Relaxed surfaces of Th2Nb2C3 (C2/m)

Miller indices refer to the conventional cell with roughly a = 12.1 Å, b = 3.5 Å, c = 6.0 Å, beta = 109.0°. A slab's termination, or an adsorbate's site, needn't be the most stable one. Unless it was free, the lattice is the bulk crystal's, which may come from another functional.

A (001) slab with Th2 beyond the crystal's formula (C6Nb4Th6), relaxed in r2SCAN:
16
Lattice="3.5469 0 0 1.7735 5.9805 0 0 0 28.9611" pbc="T T F"
Th 1.773 0.31 8.187
Th 1.773 3.454 9.884
C 3.547 5.337 10.296
Nb 3.547 0.619 10.877
C 3.547 2.674 11.627
Nb 3.547 4.763 12.371
C 1.773 5.877 13.032
Th 1.773 1.922 13.447
Th 1.773 5.255 15.514
C 1.773 1.301 15.929
Nb 3.547 2.415 16.59
C 3.547 4.503 17.334
Nb 1.773 0.578 18.084
C 3.547 1.84 18.665
Th 1.773 3.723 19.077
Th 3.547 0.887 20.774

A (001) slab with CTh2 beyond the crystal's formula (C16Nb10Th12), relaxed in r2SCAN:
38
Lattice="3.5469 0 0 0 11.9609 0 0 0 32.6131" pbc="T T F"
Nb 0 2.958 8.994
C 1.773 4.21 9.204
Th 1.773 0.215 9.762
Th 0 6.02 9.775
C 0 1.771 10.651
Th 0 9.452 11.67
Th 1.773 3.424 11.764
C 1.773 11.358 12.045
C 0 5.475 12.163
Nb 0 0.66 12.608
Nb 1.773 6.635 12.714
C 1.773 8.68 13.402
C 0 2.713 13.61
Nb 1.773 10.762 14.141
Nb 0 4.78 14.236
C 1.773 5.943 14.818
C 0 11.81 14.84
Th 1.773 1.873 15.295
Th 0 7.932 15.277
Th 1.773 5.305 17.319
Th 0 11.206 17.336
C 1.773 1.234 17.795
C 0 7.328 17.773
Nb 0 2.397 18.377
Nb 1.773 8.377 18.472
C 0 4.464 19.003
C 1.773 10.459 19.211
Nb 1.773 0.543 19.899
Nb 0 6.517 20.005
C 0 1.702 20.45
C 1.773 7.78 20.568
Th 1.773 3.754 20.85
Th 0 9.687 20.943
C 0 5.407 21.962
Th 0 1.158 22.838
Th 1.773 6.963 22.851
C 1.773 2.968 23.409
Nb 0 4.219 23.619

A (001) slab with Th2 beyond the crystal's formula (C12Nb8Th10), relaxed in r2SCAN:
30
Lattice="3.5469 0 0 0 11.9609 0 0 0 28.9611" pbc="T T F"
Th 0 6.344 8.202
Th 1.773 3.484 9.887
Th 0 9.484 9.941
C 0 5.317 10.275
C 1.773 11.473 10.333
Nb 1.773 6.606 10.86
Nb 0 0.549 10.976
C 0 2.628 11.542
C 1.773 8.679 11.602
Nb 0 4.742 12.338
Nb 1.773 10.701 12.461
C 1.773 5.863 13.008
C 0 11.918 13.061
Th 1.773 1.928 13.459
Th 0 7.868 13.454
Th 1.773 5.25 15.502
Th 0 11.27 15.507
C 0 7.22 15.901
C 1.773 1.314 15.953
Nb 1.773 8.437 16.5
Nb 0 2.435 16.624
C 0 4.55 17.419
C 1.773 10.459 17.359
Nb 0 6.628 17.985
Nb 1.773 0.572 18.102
C 1.773 7.665 18.628
C 0 1.861 18.686
Th 0 9.655 19.02
Th 1.773 3.693 19.074
Th 0 0.834 20.76
